Relaxed structures: Si0.34375Ge0.65625/Si0.46875Ge0.53125 on Si0.25Ge0.75(001)

Each layer is strained to the substrate's lattice, and an alloy is one quasirandom cell.

A superlattice of the two layers (Ge61Si35), relaxed in r2SCAN:
96
Lattice="7.9139 0 0 0 7.9139 0 0 0 33.142" pbc="T T T"
Ge 3.961 0.001 0.694
Ge 3.996 3.956 0.721
Ge -0.001 7.91 0.71
Ge 7.879 3.961 0.75
Ge 1.984 3.972 2.13
Si 5.933 3.978 2.14
Ge 1.977 7.897 2.117
Ge 5.94 7.892 2.128
Ge 1.953 1.969 3.536
Ge 5.964 2.005 3.515
Si 1.979 5.943 3.489
Si 5.938 5.911 3.48
Ge 3.96 5.96 4.843
Ge 3.963 1.954 4.914
Si 7.911 1.98 4.926
Ge 0 5.931 4.858
Si 7.887 0.006 6.237
Si 0.025 3.949 6.243
Ge 3.929 3.976 6.269
Si 3.984 7.895 6.263
Si 1.946 3.985 7.617
Ge 5.967 3.985 7.616
Ge 1.973 7.886 7.594
Si 5.941 7.885 7.592
Ge 5.939 1.947 8.972
Ge 1.972 2.005 8.979
Si 1.968 5.912 8.97
Si 5.943 5.964 8.965
Ge 3.959 5.931 10.327
Ge 7.909 5.938 10.334
Ge 3.959 1.984 10.391
Ge 7.909 1.978 10.399
Ge 3.986 3.975 11.799
Ge 7.883 3.979 11.79
Ge 0.004 7.894 11.778
Ge 3.951 7.898 11.776
Ge 1.972 3.989 13.194
Si 5.941 3.988 13.187
Ge 1.973 7.88 13.2
Ge 5.939 7.884 13.192
Ge 1.948 1.976 14.588
Ge 5.965 2.012 14.56
Si 1.975 5.936 14.587
Si 5.938 5.905 14.55
Ge 3.968 5.929 15.924
Ge 7.901 5.929 15.936
Ge 3.963 1.985 15.958
Si 7.907 1.984 15.969
Ge 7.876 0.022 17.348
Ge 0.018 3.934 17.36
Ge 3.936 3.964 17.367
Ge 3.993 7.907 17.356
Si 1.98 3.96 18.735
Ge 1.98 7.91 18.732
Si 5.933 0.022 18.758
Ge 5.931 3.933 18.771
Si 5.911 1.946 20.123
Ge 2.004 2.008 20.116
Ge 1.997 5.904 20.132
Ge 5.917 5.968 20.137
Si 3.981 1.976 21.484
Ge 7.888 1.976 21.497
Ge 0 5.936 21.547
Si 3.957 5.936 21.519
Si 3.932 0.011 22.818
Si 3.99 3.945 22.817
Si 0.025 0.014 22.882
Si 7.883 3.941 22.881
Si 1.995 0.031 24.186
Ge 5.919 0.027 24.192
Ge 1.996 3.926 24.186
Si 5.92 3.929 24.192
Si 2.01 1.95 25.557
Si 5.905 2.006 25.559
Ge 5.904 5.905 25.563
Ge 2.009 5.968 25.562
Ge 0.002 1.978 26.898
Si 3.956 1.978 26.894
Si 3.96 5.938 26.948
Ge 7.911 5.938 26.956
Ge 3.992 0.016 28.288
Ge 3.927 3.943 28.281
Ge 7.88 0.018 28.355
Ge 0.029 3.941 28.35
Ge 2 0.01 29.708
Si 5.913 0.035 29.726
Si 2.001 3.948 29.703
Ge 5.913 3.923 29.712
Ge 2.017 2.012 31.107
Si 5.899 1.958 31.095
Ge 2.019 5.902 31.086
Ge 5.897 5.96 31.074
Si 3.989 1.984 32.478
Ge 7.882 1.988 32.456
Si 3.964 5.929 32.486
Ge 7.909 5.926 32.455
